Relaxed surfaces of CuLiSiS3 (P21)

Miller indices refer to the conventional cell with roughly a = 6.5 Å, b = 6.0 Å, c = 6.6 Å, beta = 121.5°. A slab's termination, or an adsorbate's site, needn't be the most stable one. Unless it was free, the lattice is the bulk crystal's, which may come from another functional.

A (001) slab (4 Cu, 4 Li, 12 S and 4 Si atoms), relaxed in r2SCAN+rVV10:
24
Lattice="6.0109 0 0 0 6.5002 0 0 0 23.4472" pbc="T T F"
S 5.343 1.924 7.022
S 2.44 4.48 7.153
Li 0.071 4.167 7.285
Cu 3.276 2.467 7.676
S 2.116 0.996 8.894
Si 5.881 1.141 8.862
Si 2.894 5.445 8.933
S 5.126 5.589 9.045
S 5.366 2.189 10.593
Cu 0.065 4.357 10.741
S 2.316 4.545 10.734
Li 2.984 2.256 10.848
Li 5.99 1.054 12.6
S 5.321 5.265 12.714
Cu 3.071 5.453 12.706
S 2.36 1.12 12.854
S 2.12 4.221 14.402
Si 5.9 4.365 14.514
Si 2.876 2.169 14.585
S 5.121 2.314 14.553
Cu 0.27 0.843 15.771
Li 3.077 5.643 16.162
S 5.445 5.33 16.295
S 2.338 1.386 16.425

A (20-1) slab (8 Cu, 8 Li, 24 S and 8 Si atoms), relaxed in r2SCAN+rVV10:
48
Lattice="6.0109 0 0 0 11.1622 0 0 0 25.2063" pbc="T T F"
S 5.138 0.05 6.942
S 5.517 7.204 7.091
Li 3.169 7.38 7.196
S 5.412 3.701 7.262
Si 3.292 0.003 7.757
Cu 3.296 3.6 7.839
S 2.186 1.714 8.108
Si 5.889 5.507 8.19
Li 5.919 9.307 8.233
S 2.325 9.397 8.174
Cu 5.912 1.724 8.341
S 2.16 5.464 8.397
S 5.154 5.636 10.28
Li 2.923 1.901 10.429
Si 2.934 5.621 10.439
Cu 3.071 9.378 10.35
S 5.318 1.689 10.54
S 5.322 9.321 10.599
S 2.334 7.419 11.316
S 2.372 3.932 11.525
Cu 0.081 7.341 11.508
Si 5.875 11.107 11.526
Li 5.999 3.731 11.6
S 2.1 11.078 11.623
S 5.106 0.015 13.584
Li 2.994 7.361 13.607
Cu 3.086 3.752 13.698
S 5.378 7.161 13.681
Si 2.87 11.148 13.681
S 5.339 3.674 13.891
S 2.316 1.772 14.607
S 2.312 9.404 14.666
Si 5.94 5.472 14.768
Li 5.929 9.192 14.777
Cu 0.065 1.714 14.856
S 2.148 5.456 14.926
S 5.165 5.629 16.81
Cu 2.907 9.369 16.865
S 5.33 1.696 17.033
Li 2.914 1.785 16.974
Si 2.884 5.586 17.017
S 5.191 9.378 17.099
Cu 0.291 7.493 17.367
Si 0.287 11.089 17.449
S 2.406 7.392 17.944
Li 0.164 3.713 18.01
S 2.511 3.889 18.115
S 2.132 11.043 18.265

A (001) slab (6 Cu, 6 Li, 18 S and 6 Si atoms), relaxed in r2SCAN+rVV10 with the first 16 atoms held:
36
Lattice="6.0109 0 0 0 6.5002 0 0 0 29.0282" pbc="T T F"
Li 3.014 2.266 10.796
S 2.344 4.555 10.769
Li 0.009 1.044 12.651
S 5.349 5.255 12.678
Cu 3.1 5.485 12.739
S 2.394 1.159 12.835
S 2.152 4.257 14.44
Si 5.931 4.372 14.476
Si 2.925 2.208 14.552
S 5.157 2.323 14.589
S 5.399 5.421 16.193
Cu 0.095 1.094 16.29
S 2.344 1.325 16.35
Li 3.014 5.536 16.377
Li 0.009 4.314 18.232
S 5.349 2.025 18.259
S 5.371 1.904 7.023
S 2.458 4.456 7.177
Li 0.092 4.149 7.29
Cu 3.307 2.446 7.674
S 2.14 0.976 8.884
Si 5.907 1.123 8.865
Si 2.918 5.428 8.954
S 5.151 5.571 9.04
S 5.398 2.162 10.602
Cu 0.098 4.328 10.718
Cu 3.104 2.252 18.311
S 2.393 4.417 18.426
S 2.146 1.009 19.988
Si 5.923 1.152 20.075
S 5.146 5.603 20.144
Si 2.902 5.457 20.163
Cu 0.302 4.134 21.355
Li 3.097 2.431 21.739
S 5.464 2.124 21.851
S 2.366 4.676 22.005
